Relaxed surfaces of Au2InPd9Sb2Hg2 (Amm2)

Miller indices refer to the conventional cell with roughly a = 4.2 Å, b = 4.2 Å, c = 33.1 Å. A slab's termination, or an adsorbate's site, needn't be the most stable one. Unless it was free, the lattice is the bulk crystal's, which may come from another functional.

A (001) slab (2 Au, 2 Hg, 1 In, 9 Pd and 2 Sb atoms), relaxed in r2SCAN with the first 6 atoms held:
16
Lattice="4.1202 0 0 0 4.1165 0 0 0 29.0873" pbc="T T F"
Pd 2.06 0 12.57
Pd 0 2.058 12.559
Au 0 0 14.548
In 2.06 2.058 14.544
Pd 2.06 0 16.522
Pd 0 2.058 16.53
Hg 2.06 2.058 7.108
Au 0 0 7.273
Pd 2.06 0 9.217
Pd 0 2.058 9.215
Sb 0 0 10.865
Sb 0 0 18.229
Pd 2.06 0 19.851
Pd 0 2.058 19.852
Pd 0 0 21.709
Hg 2.06 2.058 21.915

A (001) slab (2 Au, 2 Hg, 1 In, 9 Pd and 2 Sb atoms), relaxed in RPBE with the first 8 atoms held:
16
Lattice="4.2218 0 0 0 4.1799 0 0 0 29.318" pbc="T T F"
Sb 0 0 10.932
Pd 2.111 0 12.637
Pd 0 2.09 12.637
Au 0 0 14.66
In 2.111 2.09 14.657
Pd 2.111 0 16.681
Pd 0 2.09 16.675
Sb 0 0 18.383
Hg 2.111 2.09 7.092
Au 0 0 7.294
Pd 2.111 0 9.276
Pd 0 2.09 9.264
Pd 2.111 0 20.013
Pd 0 2.09 20.021
Pd 0 0 21.91
Hg 2.111 2.09 22.149

A (001) slab with O added as an adsorbate (4 Au, 4 Hg, 2 In, 1 O, 18 Pd and 4 Sb atoms), relaxed in RPBE with the first 24 atoms held:
33
Lattice="4.2218 4.1799 0 -4.2218 4.1799 0 0 0 29.318" pbc="T T F"
Hg -2.111 2.09 5.92
Hg 2.111 2.09 5.92
Pd 0 0 6.158
Pd 0 4.18 6.158
Pd 0 2.09 8.047
Pd 0 6.27 8.047
Pd -2.111 4.18 8.055
Pd 2.111 4.18 8.055
Sb 0 0 9.685
Sb 0 4.18 9.685
Pd 0 2.09 11.393
Pd -2.111 4.18 11.387
Pd 2.111 4.18 11.387
Pd 0 6.27 11.393
Au 0 0 13.408
In -2.111 2.09 13.411
In 2.111 2.09 13.411
Au 0 4.18 13.408
Pd 0 2.09 15.431
Pd -2.111 4.18 15.432
Pd 2.111 4.18 15.432
Pd 0 6.27 15.431
Sb 0 0 17.136
Sb 0 4.18 17.136
Pd -2.103 4.18 18.698
Pd 0.026 2.075 18.842
Pd 2.098 4.18 18.755
Pd 0.026 6.285 18.842
Au -0.3 4.18 20.736
Au -3.679 4.18 20.888
Hg 2.063 2.357 21.077
Hg 2.063 6.003 21.077
O 2.986 4.18 22.076

A (001) slab with O added as an adsorbate (4 Au, 4 Hg, 2 In, 1 O, 18 Pd and 4 Sb atoms), relaxed in RPBE with the first 24 atoms held:
33
Lattice="4.2218 4.1799 0 -4.2218 4.1799 0 0 0 29.318" pbc="T T F"
Hg -2.111 2.09 5.842
Hg 2.111 2.09 5.842
Au 0 0 6.044
Au 0 4.18 6.044
Pd 0 2.09 8.014
Pd -2.111 4.18 8.026
Pd 2.111 4.18 8.026
Pd 0 6.27 8.014
Sb 0 0 9.682
Sb 0 4.18 9.682
Pd 0 2.09 11.387
Pd -2.111 4.18 11.387
Pd 2.111 4.18 11.387
Pd 0 6.27 11.387
Au 0 0 13.41
In -2.111 2.09 13.407
In 2.111 2.09 13.407
Au 0 4.18 13.41
Pd 0 2.09 15.425
Pd -2.111 4.18 15.431
Pd 2.111 4.18 15.431
Pd 0 6.27 15.425
Sb 0 0 17.133
Sb 0 4.18 17.133
Pd 2.121 4.169 18.738
Pd 0.024 2.093 18.759
Pd -2.108 4.211 18.752
Pd -0.013 6.282 18.753
Pd 0.029 4.204 20.63
Pd 0.035 0.044 20.772
Hg -2.112 2.098 20.81
Hg -1.895 6.472 20.93
O 1.026 1.104 22.098

A (001) slab with O added as an adsorbate (4 Au, 4 Hg, 2 In, 1 O, 18 Pd and 4 Sb atoms), relaxed in RPBE with the first 24 atoms held:
33
Lattice="4.2218 4.1799 0 -4.2218 4.1799 0 0 0 29.318" pbc="T T F"
Hg -2.111 2.09 5.92
Hg 2.111 2.09 5.92
Pd 0 0 6.158
Pd 0 4.18 6.158
Pd 0 2.09 8.047
Pd 0 6.27 8.047
Pd -2.111 4.18 8.055
Pd 2.111 4.18 8.055
Sb 0 0 9.685
Sb 0 4.18 9.685
Pd 0 2.09 11.393
Pd -2.111 4.18 11.387
Pd 2.111 4.18 11.387
Pd 0 6.27 11.393
Au 0 0 13.408
In -2.111 2.09 13.411
In 2.111 2.09 13.411
Au 0 4.18 13.408
Pd 0 2.09 15.431
Pd -2.111 4.18 15.432
Pd 2.111 4.18 15.432
Pd 0 6.27 15.431
Sb 0 0 17.136
Sb 0 4.18 17.136
Pd -0.104 6.27 18.698
Pd -2.125 4.13 18.782
Pd 2.096 4.23 18.782
Pd -0.012 2.09 18.88
Au -0.027 4.347 20.795
Au -0.027 8.193 20.795
Hg 1.936 2.09 20.941
Hg -1.741 2.09 21.068
O 0.478 6.27 21.915

A (001) slab (4 Au, 4 Hg, 2 In, 18 Pd and 4 Sb atoms), relaxed in RPBE with the first 24 atoms held:
32
Lattice="4.2218 4.1799 0 -4.2218 4.1799 0 0 0 29.318" pbc="T T F"
Hg -2.111 2.09 5.92
Hg 2.111 2.09 5.92
Pd 0 0 6.158
Pd 0 4.18 6.158
Pd 0 2.09 8.047
Pd 0 6.27 8.047
Pd -2.111 4.18 8.055
Pd 2.111 4.18 8.055
Sb 0 0 9.685
Sb 0 4.18 9.685
Pd 0 2.09 11.393
Pd -2.111 4.18 11.387
Pd 2.111 4.18 11.387
Pd 0 6.27 11.393
Au 0 0 13.408
In -2.111 2.09 13.411
In 2.111 2.09 13.411
Au 0 4.18 13.408
Pd 0 2.09 15.431
Pd -2.111 4.18 15.432
Pd 2.111 4.18 15.432
Pd 0 6.27 15.431
Sb 0 0 17.136
Sb 0 4.18 17.136
Pd 0.001 2.09 18.8
Pd -2.112 4.18 18.786
Pd 2.111 4.18 18.795
Pd 0.001 6.269 18.8
Au -4.211 4.18 20.767
Au -0.015 4.18 20.766
Hg 2.109 2.102 20.978
Hg 2.109 6.258 20.978

A (001) slab with O2H added as an adsorbate (4 Au, 1 H, 4 Hg, 2 In, 2 O, 18 Pd and 4 Sb atoms), relaxed in RPBE with the first 24 atoms held:
35
Lattice="4.2218 4.1799 0 -4.2218 4.1799 0 0 0 29.318" pbc="T T F"
Hg -2.111 2.09 5.92
Hg 2.111 2.09 5.92
Pd 0 0 6.158
Pd 0 4.18 6.158
Pd 0 2.09 8.047
Pd 0 6.27 8.047
Pd -2.111 4.18 8.055
Pd 2.111 4.18 8.055
Sb 0 0 9.685
Sb 0 4.18 9.685
Pd 0 2.09 11.393
Pd -2.111 4.18 11.387
Pd 2.111 4.18 11.387
Pd 0 6.27 11.393
Au 0 0 13.408
In -2.111 2.09 13.411
In 2.111 2.09 13.411
Au 0 4.18 13.408
Pd 0 2.09 15.431
Pd -2.111 4.18 15.432
Pd 2.111 4.18 15.432
Pd 0 6.27 15.431
Sb 0 0 17.136
Sb 0 4.18 17.136
Pd -0.035 2.083 18.811
Pd -2.128 4.182 18.795
Pd 2.117 4.222 18.789
Pd -0.004 6.287 18.804
Au 0.006 4.182 20.737
Au -0.1 0.108 20.829
Hg 2.108 2.096 20.895
Hg -2.122 2.109 20.964
O 0.697 7.419 22.684
O -2.746 4.116 23.568
H -3.431 4.342 24.227

A (001) slab with O2H added as an adsorbate (4 Au, 1 H, 4 Hg, 2 In, 2 O, 18 Pd and 4 Sb atoms), relaxed in RPBE with the first 24 atoms held:
35
Lattice="4.2218 4.1799 0 -4.2218 4.1799 0 0 0 29.318" pbc="T T F"
Hg -2.111 2.09 5.92
Hg 2.111 2.09 5.92
Pd 0 0 6.158
Pd 0 4.18 6.158
Pd 0 2.09 8.047
Pd 0 6.27 8.047
Pd -2.111 4.18 8.055
Pd 2.111 4.18 8.055
Sb 0 0 9.685
Sb 0 4.18 9.685
Pd 0 2.09 11.393
Pd -2.111 4.18 11.387
Pd 2.111 4.18 11.387
Pd 0 6.27 11.393
Au 0 0 13.408
In -2.111 2.09 13.411
In 2.111 2.09 13.411
Au 0 4.18 13.408
Pd 0 2.09 15.431
Pd -2.111 4.18 15.432
Pd 2.111 4.18 15.432
Pd 0 6.27 15.431
Sb 0 0 17.136
Sb 0 4.18 17.136
Pd 0.046 2.084 18.798
Pd -2.115 4.224 18.802
Pd 2.131 4.191 18.793
Pd 0.009 6.291 18.805
Au 0.011 4.177 20.737
Au 0.113 0.113 20.825
Hg -2.099 2.101 20.892
Hg -2.08 6.287 20.972
O 3.286 3.475 22.678
O 0.037 6.949 23.535
H -0.554 6.663 24.258
